Relaxed structures from a DFT study of these cases:
- a single Pt adatom on bare TiN(100)
- a 2-atom Pt cluster on bare TiN(100)
- a 3-atom Pt cluster on bare TiN(100)
- a 4-atom Pt cluster on bare TiN(100)
- a 5-atom Pt cluster on bare TiN(100)
- a 6-atom Pt cluster on bare TiN(100)

They can include metastable forms and reference structures, such as a clean host or a free molecule. Learned potentials proposed many of the starting structures, and made any amorphous part.

A slab (N52Pt2Ti52), relaxed in PBEsol with the first 52 atoms held:
106
Lattice="10.77 0 0 0 10.77 0 0 0 24.9" pbc="T T F"
N 0 0 2
Ti 2.071 0.414 2
N 4.142 0.828 2
Ti 6.214 1.243 2
N 8.285 1.657 2
Ti 10.356 2.071 2
N 1.657 2.485 2
Ti 3.728 2.9 2
N 5.799 3.314 2
Ti 7.87 3.728 2
N 9.942 4.142 2
Ti 1.243 4.556 2
N 3.314 4.971 2
Ti 5.385 5.385 2
N 7.456 5.799 2
Ti 9.527 6.214 2
N 0.828 6.628 2
Ti 2.9 7.042 2
N 4.971 7.456 2
Ti 7.042 7.87 2
N 9.113 8.285 2
Ti 0.414 8.699 2
N 2.485 9.113 2
Ti 4.556 9.527 2
N 6.628 9.942 2
Ti 8.699 10.356 2
Ti 0 0 4.112
N 2.071 0.414 4.112
Ti 4.142 0.828 4.112
N 6.214 1.243 4.112
Ti 8.285 1.657 4.112
N 10.356 2.071 4.112
Ti 1.657 2.485 4.112
N 3.728 2.9 4.112
Ti 5.799 3.314 4.112
N 7.87 3.728 4.112
Ti 9.942 4.142 4.112
N 1.243 4.556 4.112
Ti 3.314 4.971 4.112
N 5.385 5.385 4.112
Ti 7.456 5.799 4.112
N 9.527 6.214 4.112
Ti 0.828 6.628 4.112
N 2.9 7.042 4.112
Ti 4.971 7.456 4.112
N 7.042 7.87 4.112
Ti 9.113 8.285 4.112
N 0.414 8.699 4.112
Ti 2.485 9.113 4.112
N 4.556 9.527 4.112
Ti 6.628 9.942 4.112
N 8.699 10.356 4.112
Ti 2.071 0.414 6.192
N 4.148 0.83 6.245
Ti 6.218 1.244 6.195
N 8.287 1.659 6.221
Ti 10.363 2.066 6.212
N 1.655 2.491 6.245
Ti 3.723 2.892 6.212
N 5.799 3.313 6.223
Ti 7.87 3.731 6.205
N 9.942 4.142 6.222
Ti 1.242 4.561 6.195
N 3.316 4.969 6.221
Ti 5.387 5.386 6.205
N 7.456 5.799 6.219
Ti 9.525 6.213 6.205
N 0.827 6.63 6.221
Ti 2.901 7.038 6.195
N 4.97 7.457 6.223
Ti 7.042 7.868 6.205
N 9.114 8.285 6.223
Ti 0.419 8.706 6.212
N 2.487 9.107 6.245
Ti 4.549 9.533 6.212
N 6.625 9.94 6.221
Ti 8.695 10.355 6.195
N 10.764 10.768 6.245
N 2.071 0.414 8.141
Ti 8.285 1.66 8.201
Ti 5.799 3.316 8.203
Ti 9.94 4.142 8.203
Ti 3.317 4.97 8.201
Ti 7.456 5.799 8.202
Ti 0.826 6.628 8.201
Ti 4.973 7.457 8.203
Ti 9.114 8.283 8.203
Ti 6.628 9.939 8.201
Ti 4.167 0.833 8.273
N 10.342 2.08 8.338
Ti 1.653 2.51 8.274
N 3.737 2.913 8.338
N 0.406 8.685 8.338
Ti 2.489 9.088 8.274
N 4.571 9.518 8.338
Ti 10.745 10.766 8.274
N 6.209 1.243 8.354
N 7.871 3.73 8.353
N 1.243 4.552 8.354
N 5.387 5.384 8.353
N 9.526 6.214 8.353
N 2.9 7.047 8.354
N 7.041 7.869 8.353
N 8.704 10.356 8.354
Pt 2.069 0.413 10.12
Pt 2.065 0.41 12.443

A slab (N52Pt3Ti52), relaxed in r2SCAN+rVV10 with the first 52 atoms held:
107
Lattice="10.77 0 0 0 10.77 0 0 0 24.9" pbc="T T F"
N 0 0 2
Ti 2.071 0.414 2
N 4.142 0.828 2
Ti 6.214 1.243 2
N 8.285 1.657 2
Ti 10.356 2.071 2
N 1.657 2.485 2
Ti 3.728 2.9 2
N 5.799 3.314 2
Ti 7.87 3.728 2
N 9.942 4.142 2
Ti 1.243 4.556 2
N 3.314 4.971 2
Ti 5.385 5.385 2
N 7.456 5.799 2
Ti 9.527 6.214 2
N 0.828 6.628 2
Ti 2.9 7.042 2
N 4.971 7.456 2
Ti 7.042 7.87 2
N 9.113 8.285 2
Ti 0.414 8.699 2
N 2.485 9.113 2
Ti 4.556 9.527 2
N 6.628 9.942 2
Ti 8.699 10.356 2
Ti 0 0 4.112
N 2.071 0.414 4.112
Ti 4.142 0.828 4.112
N 6.214 1.243 4.112
Ti 8.285 1.657 4.112
N 10.356 2.071 4.112
Ti 1.657 2.485 4.112
N 3.728 2.9 4.112
Ti 5.799 3.314 4.112
N 7.87 3.728 4.112
Ti 9.942 4.142 4.112
N 1.243 4.556 4.112
Ti 3.314 4.971 4.112
N 5.385 5.385 4.112
Ti 7.456 5.799 4.112
N 9.527 6.214 4.112
Ti 0.828 6.628 4.112
N 2.9 7.042 4.112
Ti 4.971 7.456 4.112
N 7.042 7.87 4.112
Ti 9.113 8.285 4.112
N 0.414 8.699 4.112
Ti 2.485 9.113 4.112
N 4.556 9.527 4.112
Ti 6.628 9.942 4.112
N 8.699 10.356 4.112
N 10.764 0.006 6.249
Ti 2.079 0.418 6.233
Ti 6.209 1.24 6.181
Ti 10.35 2.085 6.233
Ti 3.734 2.885 6.233
Ti 7.875 3.731 6.181
Ti 1.235 4.553 6.233
N 3.32 4.965 6.249
Ti 5.409 5.378 6.228
Ti 9.512 6.199 6.237
N 0.827 6.628 6.246
Ti 2.907 7.036 6.235
N 4.974 7.455 6.25
Ti 7.042 7.87 6.228
N 9.11 8.286 6.25
Ti 0.407 8.705 6.236
N 2.487 9.113 6.247
Ti 4.572 9.541 6.237
Ti 8.675 10.363 6.228
N 4.138 0.823 6.276
N 8.291 1.655 6.255
N 1.657 2.485 6.251
N 5.793 3.316 6.255
N 9.946 4.148 6.276
N 7.459 5.804 6.277
N 6.625 9.937 6.277
N 6.224 1.256 8.117
N 7.86 3.714 8.117
Ti 10.753 0.008 8.243
Ti 3.33 4.963 8.243
Ti 0.834 6.628 8.24
Ti 4.98 7.447 8.245
Ti 9.103 8.293 8.245
Ti 2.479 9.113 8.241
Ti 1.657 2.485 8.252
N 9.559 6.266 8.34
N 4.525 9.475 8.34
N 2.078 0.414 8.392
Ti 4.174 0.834 8.414
Ti 8.261 1.675 8.373
N 10.348 2.076 8.394
N 3.736 2.894 8.394
Ti 5.823 3.296 8.373
Ti 9.91 4.137 8.413
N 1.236 4.557 8.392
N 5.394 5.372 8.395
Ti 7.47 5.757 8.418
N 2.902 7.035 8.39
N 7.042 7.87 8.389
N 0.412 8.706 8.391
Ti 6.614 9.984 8.417
N 8.69 10.369 8.395
Pt 5.62 0.357 10.516
Pt 7.041 2.486 10.531
Pt 8.463 4.615 10.516

A slab (N52Pt3Ti52), relaxed in r2SCAN+rVV10 with the first 52 atoms held:
107
Lattice="10.77 0 0 0 10.77 0 0 0 24.9" pbc="T T F"
N 0 0 2
Ti 2.071 0.414 2
N 4.142 0.828 2
Ti 6.214 1.243 2
N 8.285 1.657 2
Ti 10.356 2.071 2
N 1.657 2.485 2
Ti 3.728 2.9 2
N 5.799 3.314 2
Ti 7.87 3.728 2
N 9.942 4.142 2
Ti 1.243 4.556 2
N 3.314 4.971 2
Ti 5.385 5.385 2
N 7.456 5.799 2
Ti 9.527 6.214 2
N 0.828 6.628 2
Ti 2.9 7.042 2
N 4.971 7.456 2
Ti 7.042 7.87 2
N 9.113 8.285 2
Ti 0.414 8.699 2
N 2.485 9.113 2
Ti 4.556 9.527 2
N 6.628 9.942 2
Ti 8.699 10.356 2
Ti 0 0 4.112
N 2.071 0.414 4.112
Ti 4.142 0.828 4.112
N 6.214 1.243 4.112
Ti 8.285 1.657 4.112
N 10.356 2.071 4.112
Ti 1.657 2.485 4.112
N 3.728 2.9 4.112
Ti 5.799 3.314 4.112
N 7.87 3.728 4.112
Ti 9.942 4.142 4.112
N 1.243 4.556 4.112
Ti 3.314 4.971 4.112
N 5.385 5.385 4.112
Ti 7.456 5.799 4.112
N 9.527 6.214 4.112
Ti 0.828 6.628 4.112
N 2.9 7.042 4.112
Ti 4.971 7.456 4.112
N 7.042 7.87 4.112
Ti 9.113 8.285 4.112
N 0.414 8.699 4.112
Ti 2.485 9.113 4.112
N 4.556 9.527 4.112
Ti 6.628 9.942 4.112
N 8.699 10.356 4.112
N -0.001 0 6.238
Ti 2.067 0.417 6.222
N 4.142 0.829 6.239
Ti 6.213 1.243 6.204
N 8.285 1.656 6.239
Ti 10.36 2.068 6.222
N 1.658 2.485 6.238
Ti 3.73 2.903 6.235
Ti 7.863 3.724 6.222
N 9.941 4.141 6.238
Ti 1.241 4.552 6.214
Ti 5.388 5.392 6.207
Ti 9.53 6.223 6.222
N 0.829 6.628 6.237
Ti 2.897 7.032 6.222
Ti 7.038 7.864 6.207
Ti 0.416 8.704 6.214
N 2.486 9.114 6.238
Ti 4.564 9.531 6.221
Ti 8.697 10.353 6.235
N 5.798 3.31 6.264
N 3.31 4.968 6.265
N 7.464 5.795 6.28
N 4.963 7.461 6.28
N 9.116 8.288 6.264
N 6.629 9.945 6.264
Ti 0 0.006 8.238
Ti 4.138 0.819 8.237
Ti 8.29 1.666 8.237
Ti 1.657 2.479 8.238
Ti 9.955 4.136 8.233
N 5.354 5.338 8.202
Ti 0.828 6.628 8.235
N 7.074 7.918 8.202
Ti 2.472 9.119 8.233
Ti 5.788 3.279 8.301
Ti 3.286 4.952 8.303
Ti 7.523 5.752 8.335
Ti 4.904 7.504 8.335
Ti 9.141 8.303 8.303
Ti 6.639 9.976 8.301
N 2.069 0.416 8.387
N 6.213 1.243 8.395
N 10.358 2.069 8.387
N 3.716 2.883 8.373
N 7.885 3.729 8.374
N 1.245 4.553 8.393
N 9.533 6.204 8.373
N 2.894 7.052 8.372
N 0.412 8.703 8.393
N 4.542 9.526 8.374
N 8.711 10.372 8.373
Pt 5.468 5.514 10.19
Pt 6.957 7.743 10.19
Pt 6.211 6.63 12.273

A slab (N52Pt3Ti52), relaxed in r2SCAN+rVV10 with the first 52 atoms held:
107
Lattice="10.77 0 0 0 10.77 0 0 0 24.9" pbc="T T F"
N 0 0 2
Ti 2.071 0.414 2
N 4.142 0.828 2
Ti 6.214 1.243 2
N 8.285 1.657 2
Ti 10.356 2.071 2
N 1.657 2.485 2
Ti 3.728 2.9 2
N 5.799 3.314 2
Ti 7.87 3.728 2
N 9.942 4.142 2
Ti 1.243 4.556 2
N 3.314 4.971 2
Ti 5.385 5.385 2
N 7.456 5.799 2
Ti 9.527 6.214 2
N 0.828 6.628 2
Ti 2.9 7.042 2
N 4.971 7.456 2
Ti 7.042 7.87 2
N 9.113 8.285 2
Ti 0.414 8.699 2
N 2.485 9.113 2
Ti 4.556 9.527 2
N 6.628 9.942 2
Ti 8.699 10.356 2
Ti 0 0 4.112
N 2.071 0.414 4.112
Ti 4.142 0.828 4.112
N 6.214 1.243 4.112
Ti 8.285 1.657 4.112
N 10.356 2.071 4.112
Ti 1.657 2.485 4.112
N 3.728 2.9 4.112
Ti 5.799 3.314 4.112
N 7.87 3.728 4.112
Ti 9.942 4.142 4.112
N 1.243 4.556 4.112
Ti 3.314 4.971 4.112
N 5.385 5.385 4.112
Ti 7.456 5.799 4.112
N 9.527 6.214 4.112
Ti 0.828 6.628 4.112
N 2.9 7.042 4.112
Ti 4.971 7.456 4.112
N 7.042 7.87 4.112
Ti 9.113 8.285 4.112
N 0.414 8.699 4.112
Ti 2.485 9.113 4.112
N 4.556 9.527 4.112
Ti 6.628 9.942 4.112
N 8.699 10.356 4.112
Ti 2.07 0.413 6.218
N 4.143 0.83 6.239
Ti 6.224 1.245 6.222
Ti 10.345 2.069 6.223
N 1.656 2.484 6.239
Ti 3.729 2.901 6.218
Ti 7.867 3.731 6.195
Ti 1.247 4.559 6.221
N 3.315 4.972 6.239
Ti 5.386 5.383 6.237
Ti 9.526 6.207 6.229
N 0.828 6.627 6.243
Ti 2.9 7.042 6.225
N 4.971 7.457 6.243
Ti 7.043 7.878 6.229
Ti 0.413 8.7 6.237
N 2.484 9.112 6.239
Ti 4.552 9.525 6.221
Ti 8.701 10.353 6.195
N 8.285 1.657 6.256
N 5.797 3.315 6.265
N 9.944 4.143 6.261
N 7.455 5.803 6.26
N 9.114 8.281 6.26
N 6.626 9.941 6.262
N 0.002 10.768 6.263
Ti 4.136 0.828 8.234
Ti 1.662 2.486 8.234
N 7.862 3.781 8.244
Ti 3.311 4.973 8.239
Ti 0.83 6.629 8.243
Ti 4.97 7.455 8.243
Ti 2.488 9.111 8.239
N 8.712 10.303 8.245
Ti 0.029 0.003 8.293
N 6.184 1.238 8.31
Ti 8.287 1.658 8.331
N 10.382 2.075 8.316
Ti 5.77 3.31 8.297
Ti 9.969 4.152 8.288
Ti 7.448 5.827 8.273
Ti 9.121 8.257 8.273
Ti 6.599 9.933 8.292
N 2.065 0.414 8.393
N 3.735 2.9 8.392
N 1.244 4.553 8.396
N 5.377 5.393 8.387
N 9.533 6.217 8.395
N 2.9 7.042 8.389
N 7.036 7.867 8.394
N 0.423 8.691 8.388
N 4.556 9.531 8.395
Pt 8.585 0.057 10.224
Pt 7.939 3.249 10.224
Pt 8.235 1.647 12.075

A slab (N52Pt3Ti52), relaxed in RPBE with the first 52 atoms held:
107
Lattice="10.77 0 0 0 10.77 0 0 0 24.9" pbc="T T F"
N 0 0 2
Ti 2.071 0.414 2
N 4.142 0.828 2
Ti 6.214 1.243 2
N 8.285 1.657 2
Ti 10.356 2.071 2
N 1.657 2.485 2
Ti 3.728 2.9 2
N 5.799 3.314 2
Ti 7.87 3.728 2
N 9.942 4.142 2
Ti 1.243 4.556 2
N 3.314 4.971 2
Ti 5.385 5.385 2
N 7.456 5.799 2
Ti 9.527 6.214 2
N 0.828 6.628 2
Ti 2.9 7.042 2
N 4.971 7.456 2
Ti 7.042 7.87 2
N 9.113 8.285 2
Ti 0.414 8.699 2
N 2.485 9.113 2
Ti 4.556 9.527 2
N 6.628 9.942 2
Ti 8.699 10.356 2
Ti 0 0 4.112
N 2.071 0.414 4.112
Ti 4.142 0.828 4.112
N 6.214 1.243 4.112
Ti 8.285 1.657 4.112
N 10.356 2.071 4.112
Ti 1.657 2.485 4.112
N 3.728 2.9 4.112
Ti 5.799 3.314 4.112
N 7.87 3.728 4.112
Ti 9.942 4.142 4.112
N 1.243 4.556 4.112
Ti 3.314 4.971 4.112
N 5.385 5.385 4.112
Ti 7.456 5.799 4.112
N 9.527 6.214 4.112
Ti 0.828 6.628 4.112
N 2.9 7.042 4.112
Ti 4.971 7.456 4.112
N 7.042 7.87 4.112
Ti 9.113 8.285 4.112
N 0.414 8.699 4.112
Ti 2.485 9.113 4.112
N 4.556 9.527 4.112
Ti 6.628 9.942 4.112
N 8.699 10.356 4.112
Ti 6.209 1.24 6.223
Ti 7.875 3.731 6.224
N 10.764 0.006 6.286
Ti 2.079 0.418 6.279
N 4.139 0.823 6.318
N 8.29 1.656 6.296
Ti 10.35 2.086 6.281
N 1.657 2.485 6.289
Ti 3.734 2.885 6.281
N 5.794 3.315 6.296
N 9.945 4.148 6.318
Ti 1.235 4.552 6.279
N 3.32 4.965 6.286
Ti 5.408 5.378 6.274
N 7.459 5.804 6.318
Ti 9.513 6.2 6.283
N 0.827 6.627 6.284
Ti 2.906 7.036 6.281
N 4.974 7.455 6.287
Ti 7.042 7.87 6.272
N 9.11 8.286 6.287
Ti 0.408 8.705 6.281
N 2.487 9.113 6.284
Ti 4.571 9.541 6.283
N 6.625 9.937 6.319
Ti 8.675 10.363 6.274
N 6.221 1.252 8.195
N 7.863 3.719 8.195
Ti 10.754 0.007 8.309
Ti 1.657 2.485 8.319
Ti 3.329 4.963 8.309
Ti 0.835 6.629 8.306
Ti 4.979 7.447 8.31
Ti 9.104 8.294 8.31
Ti 2.479 9.112 8.306
N 9.557 6.265 8.42
N 4.526 9.476 8.42
N 2.078 0.414 8.48
Ti 4.175 0.831 8.503
Ti 8.26 1.675 8.456
N 10.348 2.076 8.483
N 3.736 2.895 8.482
Ti 5.824 3.295 8.457
Ti 9.909 4.139 8.502
N 1.236 4.557 8.48
N 5.394 5.372 8.483
Ti 7.472 5.756 8.507
N 2.902 7.035 8.478
N 7.042 7.87 8.475
N 0.412 8.706 8.478
Ti 6.612 9.985 8.507
N 8.69 10.369 8.483
Pt 5.601 0.327 10.671
Pt 7.041 2.485 10.674
Pt 8.481 4.644 10.67

A slab (N52Pt3Ti52), relaxed in PBEsol with the first 52 atoms held:
107
Lattice="10.77 0 0 0 10.77 0 0 0 24.9" pbc="T T F"
N 0 0 2
Ti 2.071 0.414 2
N 4.142 0.828 2
Ti 6.214 1.243 2
N 8.285 1.657 2
Ti 10.356 2.071 2
N 1.657 2.485 2
Ti 3.728 2.9 2
N 5.799 3.314 2
Ti 7.87 3.728 2
N 9.942 4.142 2
Ti 1.243 4.556 2
N 3.314 4.971 2
Ti 5.385 5.385 2
N 7.456 5.799 2
Ti 9.527 6.214 2
N 0.828 6.628 2
Ti 2.9 7.042 2
N 4.971 7.456 2
Ti 7.042 7.87 2
N 9.113 8.285 2
Ti 0.414 8.699 2
N 2.485 9.113 2
Ti 4.556 9.527 2
N 6.628 9.942 2
Ti 8.699 10.356 2
Ti 0 0 4.112
N 2.071 0.414 4.112
Ti 4.142 0.828 4.112
N 6.214 1.243 4.112
Ti 8.285 1.657 4.112
N 10.356 2.071 4.112
Ti 1.657 2.485 4.112
N 3.728 2.9 4.112
Ti 5.799 3.314 4.112
N 7.87 3.728 4.112
Ti 9.942 4.142 4.112
N 1.243 4.556 4.112
Ti 3.314 4.971 4.112
N 5.385 5.385 4.112
Ti 7.456 5.799 4.112
N 9.527 6.214 4.112
Ti 0.828 6.628 4.112
N 2.9 7.042 4.112
Ti 4.971 7.456 4.112
N 7.042 7.87 4.112
Ti 9.113 8.285 4.112
N 0.414 8.699 4.112
Ti 2.485 9.113 4.112
N 4.556 9.527 4.112
Ti 6.628 9.942 4.112
N 8.699 10.356 4.112
N 10.764 0.004 6.226
Ti 2.08 0.417 6.21
Ti 6.208 1.238 6.164
N 8.29 1.655 6.235
Ti 10.35 2.085 6.211
N 1.657 2.485 6.229
Ti 3.733 2.886 6.211
N 5.794 3.316 6.235
Ti 7.876 3.733 6.164
Ti 1.234 4.554 6.21
N 3.32 4.966 6.226
Ti 5.407 5.38 6.207
Ti 9.514 6.199 6.22
N 0.827 6.627 6.225
Ti 2.904 7.038 6.213
N 4.973 7.456 6.229
Ti 7.042 7.87 6.207
N 9.111 8.285 6.229
Ti 0.409 8.703 6.213
N 2.487 9.114 6.226
Ti 4.57 9.541 6.22
Ti 8.677 10.361 6.207
N 4.139 0.824 6.257
N 9.945 4.147 6.257
N 7.459 5.803 6.257
N 6.625 9.937 6.257
N 6.227 1.261 8.104
N 7.857 3.71 8.104
Ti 10.755 0.007 8.203
Ti 1.657 2.485 8.212
Ti 3.328 4.964 8.203
Ti 0.833 6.628 8.204
Ti 4.977 7.449 8.209
Ti 9.107 8.292 8.209
Ti 2.481 9.112 8.204
Ti 8.264 1.673 8.319
Ti 5.82 3.298 8.319
N 9.559 6.266 8.32
N 4.524 9.475 8.32
N 2.075 0.414 8.357
Ti 4.167 0.837 8.358
N 10.352 2.074 8.358
N 3.732 2.897 8.358
Ti 9.917 4.134 8.358
N 1.238 4.556 8.357
N 5.39 5.375 8.359
Ti 7.465 5.763 8.36
N 2.901 7.035 8.356
N 7.042 7.87 8.355
N 0.413 8.706 8.356
Ti 6.62 9.978 8.36
N 8.694 10.366 8.359
Pt 5.624 0.366 10.444
Pt 8.459 4.605 10.444
Pt 7.041 2.486 10.469

A slab (N52Pt3Ti52), relaxed in RPBE with the first 52 atoms held:
107
Lattice="10.77 0 0 0 10.77 0 0 0 24.9" pbc="T T F"
N 0 0 2
Ti 2.071 0.414 2
N 4.142 0.828 2
Ti 6.214 1.243 2
N 8.285 1.657 2
Ti 10.356 2.071 2
N 1.657 2.485 2
Ti 3.728 2.9 2
N 5.799 3.314 2
Ti 7.87 3.728 2
N 9.942 4.142 2
Ti 1.243 4.556 2
N 3.314 4.971 2
Ti 5.385 5.385 2
N 7.456 5.799 2
Ti 9.527 6.214 2
N 0.828 6.628 2
Ti 2.9 7.042 2
N 4.971 7.456 2
Ti 7.042 7.87 2
N 9.113 8.285 2
Ti 0.414 8.699 2
N 2.485 9.113 2
Ti 4.556 9.527 2
N 6.628 9.942 2
Ti 8.699 10.356 2
Ti 0 0 4.112
N 2.071 0.414 4.112
Ti 4.142 0.828 4.112
N 6.214 1.243 4.112
Ti 8.285 1.657 4.112
N 10.356 2.071 4.112
Ti 1.657 2.485 4.112
N 3.728 2.9 4.112
Ti 5.799 3.314 4.112
N 7.87 3.728 4.112
Ti 9.942 4.142 4.112
N 1.243 4.556 4.112
Ti 3.314 4.971 4.112
N 5.385 5.385 4.112
Ti 7.456 5.799 4.112
N 9.527 6.214 4.112
Ti 0.828 6.628 4.112
N 2.9 7.042 4.112
Ti 4.971 7.456 4.112
N 7.042 7.87 4.112
Ti 9.113 8.285 4.112
N 0.414 8.699 4.112
Ti 2.485 9.113 4.112
N 4.556 9.527 4.112
Ti 6.628 9.942 4.112
N 8.699 10.356 4.112
Ti 6.213 1.243 6.248
N -0.001 0 6.276
Ti 2.067 0.417 6.268
N 4.142 0.829 6.277
N 8.285 1.656 6.277
Ti 10.36 2.069 6.268
N 1.658 2.485 6.276
Ti 3.73 2.902 6.282
N 5.798 3.312 6.305
Ti 7.864 3.725 6.267
N 9.942 4.141 6.274
Ti 1.241 4.552 6.259
N 3.312 4.968 6.305
Ti 5.388 5.391 6.254
N 7.463 5.796 6.323
Ti 9.53 6.222 6.268
N 0.829 6.628 6.274
Ti 2.897 7.034 6.268
N 4.964 7.46 6.323
Ti 7.039 7.864 6.254
N 9.115 8.287 6.305
Ti 0.416 8.704 6.259
N 2.485 9.114 6.274
Ti 4.563 9.531 6.267
N 6.629 9.944 6.305
Ti 8.697 10.353 6.282
Ti 0.001 0.006 8.305
Ti 4.137 0.82 8.303
Ti 8.29 1.665 8.303
Ti 1.656 2.479 8.305
Ti 9.956 4.135 8.299
N 5.356 5.342 8.293
Ti 0.828 6.628 8.301
N 7.071 7.913 8.293
Ti 2.471 9.12 8.299
Ti 5.788 3.277 8.369
Ti 3.283 4.951 8.372
Ti 7.523 5.752 8.41
Ti 4.904 7.504 8.41
Ti 9.144 8.304 8.372
Ti 6.639 9.978 8.369
N 2.07 0.417 8.476
N 6.213 1.243 8.487
N 10.357 2.069 8.476
N 3.716 2.883 8.459
N 7.885 3.727 8.459
N 1.243 4.553 8.483
N 9.535 6.203 8.458
N 2.893 7.053 8.458
N 0.414 8.703 8.483
N 4.542 9.528 8.459
N 8.711 10.372 8.459
Pt 5.459 5.498 10.314
Pt 6.967 7.758 10.314
Pt 6.212 6.629 12.435

A slab (N52Pt3Ti52), relaxed in PBEsol with the first 52 atoms held:
107
Lattice="10.77 0 0 0 10.77 0 0 0 24.9" pbc="T T F"
N 0 0 2
Ti 2.071 0.414 2
N 4.142 0.828 2
Ti 6.214 1.243 2
N 8.285 1.657 2
Ti 10.356 2.071 2
N 1.657 2.485 2
Ti 3.728 2.9 2
N 5.799 3.314 2
Ti 7.87 3.728 2
N 9.942 4.142 2
Ti 1.243 4.556 2
N 3.314 4.971 2
Ti 5.385 5.385 2
N 7.456 5.799 2
Ti 9.527 6.214 2
N 0.828 6.628 2
Ti 2.9 7.042 2
N 4.971 7.456 2
Ti 7.042 7.87 2
N 9.113 8.285 2
Ti 0.414 8.699 2
N 2.485 9.113 2
Ti 4.556 9.527 2
N 6.628 9.942 2
Ti 8.699 10.356 2
Ti 0 0 4.112
N 2.071 0.414 4.112
Ti 4.142 0.828 4.112
N 6.214 1.243 4.112
Ti 8.285 1.657 4.112
N 10.356 2.071 4.112
Ti 1.657 2.485 4.112
N 3.728 2.9 4.112
Ti 5.799 3.314 4.112
N 7.87 3.728 4.112
Ti 9.942 4.142 4.112
N 1.243 4.556 4.112
Ti 3.314 4.971 4.112
N 5.385 5.385 4.112
Ti 7.456 5.799 4.112
N 9.527 6.214 4.112
Ti 0.828 6.628 4.112
N 2.9 7.042 4.112
Ti 4.971 7.456 4.112
N 7.042 7.87 4.112
Ti 9.113 8.285 4.112
N 0.414 8.699 4.112
Ti 2.485 9.113 4.112
N 4.556 9.527 4.112
Ti 6.628 9.942 4.112
N 8.699 10.356 4.112
N -0.001 0 6.218
Ti 2.067 0.417 6.201
N 4.142 0.83 6.219
Ti 6.213 1.243 6.186
N 8.285 1.656 6.22
Ti 10.36 2.068 6.201
N 1.658 2.485 6.218
Ti 3.73 2.902 6.213
N 5.797 3.311 6.243
Ti 7.863 3.723 6.2
N 9.941 4.14 6.217
Ti 1.241 4.552 6.194
N 3.311 4.968 6.244
Ti 5.388 5.392 6.197
Ti 9.53 6.222 6.201
N 0.829 6.628 6.217
Ti 2.896 7.033 6.201
Ti 7.039 7.864 6.196
N 9.116 8.288 6.244
Ti 0.416 8.703 6.194
N 2.486 9.115 6.217
Ti 4.564 9.532 6.2
N 6.63 9.945 6.243
Ti 8.697 10.353 6.213
N 7.465 5.794 6.26
N 4.962 7.461 6.26
Ti 0 0.007 8.2
Ti 4.136 0.82 8.2
Ti 8.291 1.665 8.2
Ti 1.657 2.479 8.2
Ti 9.956 4.135 8.195
N 5.351 5.335 8.181
Ti 0.828 6.628 8.198
N 7.076 7.92 8.181
Ti 2.471 9.121 8.195
N 3.715 2.883 8.342
Ti 5.788 3.274 8.257
N 7.886 3.727 8.343
Ti 3.281 4.95 8.259
Ti 7.53 5.748 8.29
N 9.536 6.203 8.342
N 2.891 7.052 8.342
Ti 4.897 7.508 8.291
Ti 9.146 8.305 8.259
N 4.541 9.529 8.343
Ti 6.639 9.981 8.257
N 8.712 10.373 8.342
N 2.069 0.417 8.353
N 6.213 1.243 8.364
N 10.358 2.069 8.353
N 1.243 4.552 8.36
N 0.414 8.704 8.36
Pt 5.472 5.518 10.146
Pt 6.954 7.738 10.146
Pt 6.212 6.629 12.227

A slab (N52Pt4Ti52), relaxed in r2SCAN+rVV10 with the first 52 atoms held:
108
Lattice="10.77 0 0 0 10.77 0 0 0 24.9" pbc="T T F"
N 0 0 2
Ti 2.071 0.414 2
N 4.142 0.828 2
Ti 6.214 1.243 2
N 8.285 1.657 2
Ti 10.356 2.071 2
N 1.657 2.485 2
Ti 3.728 2.9 2
N 5.799 3.314 2
Ti 7.87 3.728 2
N 9.942 4.142 2
Ti 1.243 4.556 2
N 3.314 4.971 2
Ti 5.385 5.385 2
N 7.456 5.799 2
Ti 9.527 6.214 2
N 0.828 6.628 2
Ti 2.9 7.042 2
N 4.971 7.456 2
Ti 7.042 7.87 2
N 9.113 8.285 2
Ti 0.414 8.699 2
N 2.485 9.113 2
Ti 4.556 9.527 2
N 6.628 9.942 2
Ti 8.699 10.356 2
Ti 0 0 4.112
N 2.071 0.414 4.112
Ti 4.142 0.828 4.112
N 6.214 1.243 4.112
Ti 8.285 1.657 4.112
N 10.356 2.071 4.112
Ti 1.657 2.485 4.112
N 3.728 2.9 4.112
Ti 5.799 3.314 4.112
N 7.87 3.728 4.112
Ti 9.942 4.142 4.112
N 1.243 4.556 4.112
Ti 3.314 4.971 4.112
N 5.385 5.385 4.112
Ti 7.456 5.799 4.112
N 9.527 6.214 4.112
Ti 0.828 6.628 4.112
N 2.9 7.042 4.112
Ti 4.971 7.456 4.112
N 7.042 7.87 4.112
Ti 9.113 8.285 4.112
N 0.414 8.699 4.112
Ti 2.485 9.113 4.112
N 4.556 9.527 4.112
Ti 6.628 9.942 4.112
N 8.699 10.356 4.112
Ti 2.06 0.412 6.233
Ti 6.227 1.233 6.205
Ti 10.347 2.059 6.214
N 1.657 2.485 6.239
Ti 3.733 2.894 6.217
N 5.803 3.311 6.242
Ti 7.882 3.706 6.206
N 9.945 4.14 6.238
Ti 1.245 4.553 6.224
N 3.316 4.97 6.239
Ti 5.392 5.388 6.229
Ti 9.519 6.21 6.219
N 0.825 6.629 6.237
Ti 2.894 7.05 6.225
Ti 7.029 7.897 6.22
Ti 0.405 8.712 6.209
Ti 4.569 9.532 6.239
Ti 8.698 10.361 6.199
N 10.766 0.003 6.285
N 4.143 0.826 6.279
N 8.291 1.658 6.273
N 7.456 5.791 6.261
N 4.963 7.453 6.272
N 9.111 8.277 6.262
N 2.478 9.116 6.26
N 6.626 9.95 6.271
Ti 1.665 2.489 8.237
Ti 5.804 3.315 8.235
Ti 9.958 4.148 8.235
Ti 3.31 4.953 8.236
Ti 0.836 6.62 8.233
N 7.03 7.777 8.227
N 8.692 10.314 8.198
Ti 4.118 0.858 8.322
N 6.229 1.276 8.298
N 10.405 2.128 8.304
Ti 7.459 5.759 8.286
Ti 4.913 7.403 8.303
Ti 9.163 8.256 8.297
Ti 2.436 9.124 8.279
N 4.472 9.494 8.272
Ti 10.727 0.018 8.379
N 2.051 0.427 8.381
Ti 8.307 1.676 8.449
N 3.733 2.895 8.397
N 7.875 3.724 8.375
N 1.246 4.561 8.383
N 5.379 5.369 8.387
N 9.539 6.199 8.362
N 2.887 7.031 8.392
N 0.389 8.701 8.407
Ti 6.701 10.049 8.465
Pt 7.176 8.154 10.164
Pt 4.929 9.822 10.252
Pt 9.398 1.093 10.524
Pt 7.281 10.537 11.027
